Relaxed structures from a DFT study of a single Ru adatom on Ru(0001) with Pb in a quarter of its top layer

They can include metastable forms and reference structures, such as a clean host or a free molecule. Learned potentials proposed many of the starting structures, and made any amorphous part.

A clean slab (Pb4Ru60, net moment 10.5 μB), relaxed in r2SCAN+rVV10 with the first 32 atoms held:
64
Lattice="10.7864 0 0 5.3932 9.3413 0 0 0 21.9" pbc="T T F"
Ru 0 0 2
Ru 2.696 0 2
Ru 5.393 0 2
Ru 8.09 0 2
Ru 1.348 2.335 2
Ru 4.045 2.335 2
Ru 6.741 2.335 2
Ru 9.438 2.335 2
Ru 2.696 4.671 2
Ru 5.393 4.671 2
Ru 8.09 4.671 2
Ru 10.786 4.671 2
Ru 4.045 7.006 2
Ru 6.741 7.006 2
Ru 9.438 7.006 2
Ru 12.135 7.006 2
Ru 2.696 1.557 4.127
Ru 5.393 1.557 4.127
Ru 8.09 1.557 4.127
Ru 10.786 1.557 4.127
Ru 4.045 3.892 4.127
Ru 6.741 3.892 4.127
Ru 9.438 3.892 4.127
Ru 12.135 3.892 4.127
Ru 5.393 6.227 4.127
Ru 8.09 6.227 4.127
Ru 10.786 6.227 4.127
Ru 13.483 6.227 4.127
Ru 6.741 8.563 4.127
Ru 9.438 8.563 4.127
Ru 12.134 8.563 4.127
Ru 14.831 8.563 4.127
Ru 0 0 6.238
Ru 2.696 0.031 6.232
Ru 5.393 0 6.238
Ru 8.09 0.031 6.232
Ru 1.375 2.32 6.232
Ru 4.018 2.32 6.232
Ru 6.768 2.32 6.232
Ru 9.411 2.32 6.232
Ru 2.696 4.671 6.238
Ru 5.393 4.701 6.232
Ru 8.09 4.671 6.238
Ru 10.786 4.701 6.232
Ru 4.071 6.99 6.232
Ru 6.715 6.99 6.232
Ru 9.465 6.99 6.232
Ru 12.108 6.99 6.232
Ru 5.393 1.548 8.297
Ru 10.786 1.548 8.297
Ru 4.037 3.896 8.297
Ru 6.749 3.896 8.297
Ru 9.431 3.896 8.297
Ru 12.142 3.896 8.297
Ru 8.09 6.219 8.297
Ru 13.483 6.219 8.297
Ru 6.734 8.567 8.297
Ru 9.445 8.567 8.297
Ru 12.127 8.567 8.297
Ru 14.839 8.567 8.297
Pb 2.696 1.557 9.231
Pb 8.09 1.557 9.231
Pb 5.393 6.227 9.231
Pb 10.786 6.227 9.231

A clean slab (Pb4Ru60), relaxed in PBEsol with the first 32 atoms held:
64
Lattice="10.7644 0 0 5.3822 9.3222 0 0 0 21.8553" pbc="T T F"
Ru 0 0 1.996
Ru 2.691 0 1.996
Ru 5.382 0 1.996
Ru 8.073 0 1.996
Ru 1.345 2.33 1.996
Ru 4.036 2.33 1.996
Ru 6.728 2.33 1.996
Ru 9.419 2.33 1.996
Ru 2.691 4.661 1.996
Ru 5.382 4.661 1.996
Ru 8.073 4.661 1.996
Ru 10.764 4.661 1.996
Ru 4.037 6.992 1.996
Ru 6.728 6.992 1.996
Ru 9.419 6.992 1.996
Ru 12.11 6.992 1.996
Ru 2.691 1.554 4.118
Ru 5.382 1.554 4.118
Ru 8.073 1.554 4.118
Ru 10.764 1.554 4.118
Ru 4.036 3.884 4.118
Ru 6.728 3.884 4.118
Ru 9.419 3.884 4.118
Ru 12.11 3.884 4.118
Ru 5.382 6.215 4.118
Ru 8.073 6.215 4.118
Ru 10.764 6.215 4.118
Ru 13.455 6.215 4.118
Ru 6.728 8.545 4.118
Ru 9.419 8.545 4.118
Ru 12.11 8.545 4.118
Ru 14.801 8.545 4.118
Ru 0 0 6.227
Ru 2.691 0.03 6.224
Ru 5.382 0 6.227
Ru 8.073 0.03 6.224
Ru 1.371 2.315 6.224
Ru 4.01 2.315 6.224
Ru 6.754 2.315 6.224
Ru 9.393 2.315 6.224
Ru 2.691 4.661 6.227
Ru 5.382 4.691 6.224
Ru 8.073 4.661 6.227
Ru 10.764 4.691 6.224
Ru 4.063 6.976 6.224
Ru 6.701 6.976 6.224
Ru 9.445 6.976 6.224
Ru 12.084 6.976 6.224
Ru 5.382 1.55 8.27
Ru 10.764 1.55 8.27
Ru 4.033 3.886 8.27
Ru 6.731 3.886 8.27
Ru 9.415 3.886 8.27
Ru 12.113 3.886 8.27
Ru 8.073 6.211 8.27
Ru 13.455 6.211 8.27
Ru 6.724 8.547 8.27
Ru 9.422 8.547 8.27
Ru 12.106 8.547 8.27
Ru 14.804 8.547 8.27
Pb 2.691 1.554 9.18
Pb 8.073 1.554 9.18
Pb 5.382 6.215 9.18
Pb 10.764 6.215 9.18

A clean slab (Pb4Ru60), relaxed in PBEsol with the first 32 atoms held:
64
Lattice="10.7644 0 0 5.3822 9.3222 0 0 0 21.8553" pbc="T T F"
Ru 1.348 2.326 1.996
Ru 4.039 2.326 1.996
Ru 6.73 2.326 1.996
Ru 9.421 2.326 1.996
Ru 2.694 4.656 1.996
Ru 5.385 4.656 1.996
Ru 8.076 4.656 1.996
Ru 10.767 4.656 1.996
Ru 4.039 6.987 1.996
Ru 6.73 6.987 1.996
Ru 9.421 6.987 1.996
Ru 12.112 6.987 1.996
Ru 5.385 9.317 1.996
Ru 8.076 9.318 1.996
Ru 10.767 9.317 1.996
Ru 13.458 9.318 1.996
Ru 2.694 1.549 4.118
Ru 5.385 1.549 4.118
Ru 8.076 1.549 4.118
Ru 10.767 1.549 4.118
Ru 4.039 3.88 4.118
Ru 6.73 3.88 4.118
Ru 9.421 3.88 4.118
Ru 12.113 3.88 4.118
Ru 5.385 6.21 4.118
Ru 8.076 6.21 4.118
Ru 10.767 6.21 4.118
Ru 13.458 6.21 4.118
Ru 6.73 8.541 4.118
Ru 9.421 8.541 4.118
Ru 12.112 8.541 4.118
Ru 14.804 8.541 4.118
Ru 2.684 0.029 6.215
Ru 8.066 0.029 6.215
Ru 1.372 2.301 6.215
Ru 4.02 2.315 6.24
Ru 6.754 2.301 6.215
Ru 9.402 2.315 6.24
Ru 2.687 4.653 6.228
Ru 5.375 4.69 6.215
Ru 8.069 4.653 6.228
Ru 10.757 4.69 6.215
Ru 4.063 6.962 6.215
Ru 6.711 6.976 6.24
Ru 9.445 6.962 6.215
Ru 12.094 6.976 6.24
Ru 5.378 9.314 6.228
Ru 10.76 9.314 6.228
Ru 6.691 3.857 8.246
Ru 12.073 3.857 8.246
Ru 9.382 8.518 8.246
Ru 14.765 8.518 8.246
Ru 5.462 1.521 8.289
Ru 10.844 1.521 8.289
Ru 4.053 3.96 8.289
Ru 9.436 3.96 8.289
Ru 8.153 6.182 8.289
Ru 13.535 6.182 8.289
Ru 6.745 8.621 8.289
Ru 12.127 8.621 8.289
Pb 2.787 1.603 9.182
Pb 8.169 1.603 9.182
Pb 5.478 6.264 9.182
Pb 10.86 6.264 9.182

A clean slab (Pb4Ru60), relaxed in RPBE with the first 32 atoms held:
64
Lattice="10.9376 0 0 5.4688 9.4723 0 0 0 22.207" pbc="T T F"
Ru 0 0 2.028
Ru 2.734 0 2.028
Ru 5.469 0 2.028
Ru 8.203 0 2.028
Ru 1.367 2.368 2.028
Ru 4.101 2.368 2.028
Ru 6.836 2.368 2.028
Ru 9.57 2.368 2.028
Ru 2.734 4.736 2.028
Ru 5.469 4.736 2.028
Ru 8.203 4.736 2.028
Ru 10.937 4.736 2.028
Ru 4.101 7.104 2.028
Ru 6.836 7.104 2.028
Ru 9.57 7.104 2.028
Ru 12.305 7.104 2.028
Ru 2.734 1.579 4.184
Ru 5.469 1.579 4.184
Ru 8.203 1.579 4.184
Ru 10.937 1.579 4.184
Ru 4.101 3.947 4.184
Ru 6.836 3.947 4.184
Ru 9.57 3.947 4.184
Ru 12.305 3.947 4.184
Ru 5.469 6.315 4.184
Ru 8.203 6.315 4.184
Ru 10.937 6.315 4.184
Ru 13.672 6.315 4.184
Ru 6.836 8.683 4.184
Ru 9.57 8.683 4.184
Ru 12.305 8.683 4.184
Ru 15.039 8.683 4.184
Ru 0 0 6.325
Ru 2.734 0.035 6.324
Ru 5.469 0 6.325
Ru 8.203 0.035 6.324
Ru 1.398 2.35 6.324
Ru 4.071 2.35 6.324
Ru 6.867 2.35 6.324
Ru 9.54 2.35 6.324
Ru 2.734 4.736 6.325
Ru 8.203 4.736 6.325
Ru 5.469 4.771 6.324
Ru 10.937 4.771 6.324
Ru 4.132 7.086 6.324
Ru 6.805 7.086 6.324
Ru 9.601 7.086 6.324
Ru 12.274 7.086 6.324
Ru 5.469 1.576 8.395
Ru 10.937 1.576 8.395
Ru 4.099 3.948 8.395
Ru 6.838 3.948 8.395
Ru 9.568 3.948 8.395
Ru 12.307 3.948 8.395
Ru 8.203 6.312 8.395
Ru 13.672 6.312 8.395
Ru 6.833 8.684 8.395
Ru 9.573 8.684 8.395
Ru 12.302 8.684 8.395
Ru 15.041 8.684 8.395
Pb 2.734 1.579 9.424
Pb 8.203 1.579 9.424
Pb 5.469 6.315 9.424
Pb 10.937 6.315 9.424

A clean slab (Pb4Ru60), relaxed in RPBE with the first 32 atoms held:
64
Lattice="10.9376 0 0 5.4688 9.4723 0 0 0 22.207" pbc="T T F"
Ru 1.368 2.366 2.028
Ru 4.102 2.366 2.028
Ru 6.837 2.366 2.028
Ru 9.571 2.366 2.028
Ru 2.735 4.734 2.028
Ru 5.47 4.734 2.028
Ru 8.204 4.734 2.028
Ru 10.938 4.734 2.028
Ru 4.102 7.102 2.028
Ru 6.837 7.102 2.028
Ru 9.571 7.102 2.028
Ru 12.306 7.102 2.028
Ru 5.47 9.47 2.028
Ru 8.204 9.47 2.028
Ru 10.938 9.47 2.028
Ru 13.673 9.47 2.028
Ru 2.735 1.577 4.184
Ru 5.47 1.577 4.184
Ru 8.204 1.577 4.184
Ru 10.938 1.577 4.184
Ru 4.102 3.945 4.184
Ru 6.837 3.945 4.184
Ru 9.571 3.945 4.184
Ru 12.306 3.945 4.184
Ru 5.47 6.313 4.184
Ru 8.204 6.313 4.184
Ru 10.938 6.313 4.184
Ru 13.673 6.313 4.184
Ru 6.837 8.681 4.184
Ru 9.571 8.681 4.184
Ru 12.306 8.681 4.184
Ru 15.04 8.681 4.184
Ru 2.723 0.037 6.312
Ru 8.192 0.037 6.312
Ru 1.396 2.336 6.312
Ru 6.865 2.336 6.312
Ru 4.081 2.354 6.341
Ru 9.55 2.354 6.341
Ru 8.196 4.73 6.327
Ru 13.665 4.73 6.327
Ru 5.458 4.774 6.312
Ru 10.926 4.774 6.312
Ru 4.13 7.073 6.312
Ru 6.816 7.09 6.341
Ru 9.599 7.073 6.312
Ru 12.284 7.09 6.341
Ru 10.931 9.466 6.327
Ru 16.4 9.466 6.327
Ru 5.562 1.545 8.416
Ru 11.031 1.545 8.416
Ru 6.788 3.917 8.367
Ru 12.257 3.917 8.367
Ru 4.121 4.042 8.416
Ru 9.59 4.042 8.416
Ru 8.297 6.281 8.416
Ru 13.766 6.281 8.416
Ru 9.522 8.653 8.367
Ru 14.991 8.653 8.367
Ru 6.856 8.778 8.416
Ru 12.324 8.778 8.416
Pb 2.851 1.644 9.427
Pb 8.319 1.644 9.427
Pb 5.585 6.38 9.427
Pb 11.054 6.38 9.427
